Relaxed structures from a DFT study of these cases:
- interstitial Cl in NbSi2 (P6222)
- off-center Cl on Nb's site in NbSi2 (P6222)
- Cl on Si's site in NbSi2 (P6222)

They can include metastable forms and reference structures, such as a clean host or a free molecule. Learned potentials proposed many of the starting structures, and made any amorphous part.

A periodic cell (ClNb81Si161), relaxed in r2SCAN:
243
Lattice="14.3803 0 0 -7.1902 12.4537 0 0 0 19.755" pbc="T T T"
Si 1.117 3.578 0.902
Si 1.137 0.643 1.09
Si 5.935 0.66 1.089
Si 10.727 0.661 1.098
Nb -1.191 2.08 1.09
Nb 3.57 2.088 1.146
Nb 8.385 2.08 1.101
Si 6.049 3.496 1.11
Si 10.837 3.489 1.095
Si -1.277 4.819 1.102
Si 3.545 4.829 1.092
Si 8.329 4.81 1.097
Nb 1.183 6.22 1.092
Nb 5.986 6.224 1.105
Nb 10.785 6.223 1.098
Si -1.147 7.65 1.089
Si 8.442 7.64 1.099
Si 3.656 7.653 1.096
Si -3.653 8.956 1.095
Si 1.137 8.962 1.095
Si 5.936 8.961 1.098
Nb -5.988 10.374 1.103
Nb -1.196 10.381 1.094
Nb 3.596 10.38 1.094
Si -3.536 11.784 1.101
Si 1.257 11.798 1.096
Si 6.045 11.791 1.096
Si -0.054 1.252 3.294
Si 4.847 1.252 3.291
Si 9.587 1.314 3.292
Si 7.18 2.837 3.297
Si 11.994 2.837 3.288
Cl 2.397 2.896 3.292
Nb 0.032 4.138 3.29
Nb 4.762 4.138 3.295
Nb 9.587 4.149 3.292
Si -2.391 5.465 3.294
Si 7.185 5.465 3.291
Si 2.397 5.668 3.292
Si -0.006 6.998 3.289
Si 4.8 6.998 3.296
Si 9.587 6.977 3.292
Nb -2.395 8.295 3.291
Nb 2.397 8.329 3.292
Nb 7.188 8.295 3.294
Si -4.793 9.605 3.292
Si -0.002 9.626 3.292
Si 4.796 9.626 3.293
Si -2.391 11.113 3.294
Si 2.397 11.132 3.292
Si 7.184 11.113 3.291
Nb -4.793 12.404 3.292
Nb 0 12.442 3.294
Nb 4.793 12.442 3.291
Nb 1.224 2.088 5.439
Si 3.657 0.643 5.495
Si 8.446 0.661 5.487
Si 13.239 0.66 5.496
Nb 5.984 2.08 5.495
Nb 10.789 2.08 5.484
Si -1.255 3.496 5.475
Si 8.337 3.489 5.49
Si 1.249 4.829 5.493
Si 6.07 4.819 5.483
Si 10.845 4.81 5.487
Nb -1.192 6.224 5.48
Nb 3.61 6.22 5.493
Nb 8.389 6.223 5.487
Si -3.649 7.64 5.486
Si 5.94 7.65 5.496
Si 1.137 7.653 5.489
Si -1.142 8.961 5.487
Si 3.656 8.962 5.49
Si 8.446 8.956 5.49
Nb -3.598 10.374 5.482
Nb 1.198 10.38 5.491
Nb 5.99 10.381 5.491
Si -6.051 11.784 5.484
Si -1.252 11.791 5.489
Si 3.537 11.798 5.489
Si 3.677 3.578 5.683
Si 1.15 0.668 7.663
Si 5.936 0.66 7.688
Si 10.73 0.663 7.682
Nb -1.188 2.081 7.675
Nb 3.603 2.066 7.709
Nb 8.39 2.077 7.684
Si 1.258 3.477 7.674
Si 6.058 3.494 7.698
Si 10.847 3.492 7.68
Si -1.252 4.808 7.676
Si 8.337 4.813 7.685
Si 3.547 4.855 7.746
Nb -3.592 6.227 7.681
Nb 1.206 6.224 7.68
Nb 5.999 6.233 7.691
Si -1.139 7.642 7.68
Si 8.449 7.643 7.684
Si 3.661 7.652 7.687
Si -3.651 8.958 7.681
Si 1.145 8.962 7.685
Si 5.939 8.965 7.686
Nb -5.989 10.381 7.682
Nb -1.194 10.377 7.682
Nb 3.598 10.381 7.683
Si -3.533 11.784 7.685
Si 1.257 11.796 7.684
Si 6.052 11.796 7.686
Nb 2.398 0.002 9.873
Nb 11.986 0.001 9.875
Si 0.003 1.318 9.874
Si 4.801 1.312 9.891
Si 9.589 1.317 9.878
Si 2.398 2.838 9.884
Si 7.197 2.83 9.885
Si 11.988 2.832 9.875
Nb 4.8 4.149 9.89
Nb 9.591 4.148 9.877
Nb 0.004 4.152 9.871
Si -2.393 5.467 9.875
Si 2.385 5.474 9.899
Si 7.194 5.466 9.882
Si 0 6.985 9.876
Si 4.797 6.989 9.885
Si 9.59 6.983 9.878
Nb -2.395 8.302 9.876
Nb 2.399 8.302 9.879
Nb 7.192 8.302 9.878
Si -4.791 9.618 9.877
Si 0.002 9.62 9.878
Si 4.795 9.622 9.879
Si -2.394 11.134 9.88
Si 2.399 11.136 9.878
Si 7.194 11.139 9.877
Nb 0.003 12.452 9.88
Si 3.651 0.659 12.073
Si 8.448 0.659 12.075
Si 13.242 0.659 12.069
Nb 1.199 2.075 12.071
Nb 5.994 2.076 12.078
Nb 10.787 2.076 12.071
Si -1.255 3.493 12.067
Si 3.538 3.49 12.076
Si 8.334 3.494 12.074
Si 1.251 4.807 12.076
Si 6.054 4.81 12.078
Si 10.844 4.811 12.071
Nb -1.198 6.228 12.07
Nb 3.596 6.228 12.076
Nb 8.391 6.228 12.074
Si -3.651 7.644 12.072
Si 1.141 7.646 12.072
Si 5.937 7.645 12.075
Si -1.141 8.962 12.072
Si 3.654 8.962 12.073
Si 8.447 8.962 12.073
Nb -3.594 10.378 12.073
Nb 1.199 10.379 12.073
Nb 5.994 10.379 12.072
Si -6.047 11.795 12.07
Si -1.255 11.795 12.075
Si 3.539 11.795 12.071
Si 1.142 0.659 14.267
Si 5.932 0.659 14.271
Si 10.726 0.659 14.265
Nb 3.594 2.075 14.269
Nb 8.387 2.076 14.269
Nb 13.18 2.076 14.262
Si 1.256 3.49 14.264
Si 6.048 3.493 14.273
Si 10.84 3.494 14.265
Si -1.26 4.81 14.262
Si 3.542 4.807 14.264
Si 8.33 4.811 14.269
Nb 1.198 6.228 14.264
Nb 5.992 6.228 14.27
Nb 10.783 6.228 14.266
Si -1.144 7.645 14.265
Si 3.653 7.646 14.268
Si 8.445 7.644 14.268
Si -3.654 8.962 14.267
Si 1.14 8.962 14.267
Si 5.934 8.962 14.268
Nb -5.993 10.378 14.267
Nb -1.2 10.379 14.268
Nb 3.594 10.379 14.267
Si -3.54 11.795 14.27
Si 1.254 11.795 14.269
Si 6.049 11.795 14.265
Si -0.007 1.312 16.449
Nb -0.007 4.149 16.45
Si 2.409 5.474 16.441
Nb 2.395 0.002 16.467
Nb 7.188 0.001 16.465
Si 4.79 1.318 16.466
Si 9.584 1.317 16.462
Si 2.395 2.838 16.456
Si 7.186 2.832 16.465
Si 11.977 2.83 16.455
Nb 9.583 4.148 16.463
Nb 4.79 4.152 16.469
Si -2.401 5.466 16.458
Si 7.187 5.467 16.465
Si -0.004 6.989 16.455
Si 4.793 6.985 16.464
Si 9.584 6.983 16.462
Nb -2.399 8.302 16.462
Nb 2.395 8.302 16.461
Nb 7.188 8.302 16.464
Si -4.796 9.618 16.463
Si -0.002 9.622 16.461
Si 4.792 9.62 16.462
Si -2.4 11.139 16.463
Si 2.394 11.136 16.462
Si 7.187 11.134 16.46
Nb 4.79 12.452 16.46
Nb 1.19 2.066 18.631
Si -1.264 3.494 18.642
Si 1.247 4.855 18.594
Nb -1.206 6.233 18.649
Si 3.643 0.668 18.677
Si 8.444 0.663 18.658
Si 13.237 0.66 18.652
Nb 5.982 2.081 18.665
Nb 10.784 2.077 18.656
Si 3.536 3.477 18.666
Si 8.327 3.492 18.66
Si 6.046 4.808 18.664
Si 10.837 4.813 18.655
Nb 3.588 6.224 18.66
Nb 8.386 6.227 18.659
Si -3.656 7.643 18.656
Si 5.932 7.642 18.659
Si 1.133 7.652 18.653
Si -1.145 8.965 18.654
Si 3.649 8.962 18.655
Si 8.444 8.958 18.659
Nb -3.598 10.381 18.658
Nb 1.195 10.381 18.657
Nb 5.987 10.377 18.658
Si -6.053 11.784 18.655
Si -1.259 11.796 18.654
Si 3.536 11.796 18.656
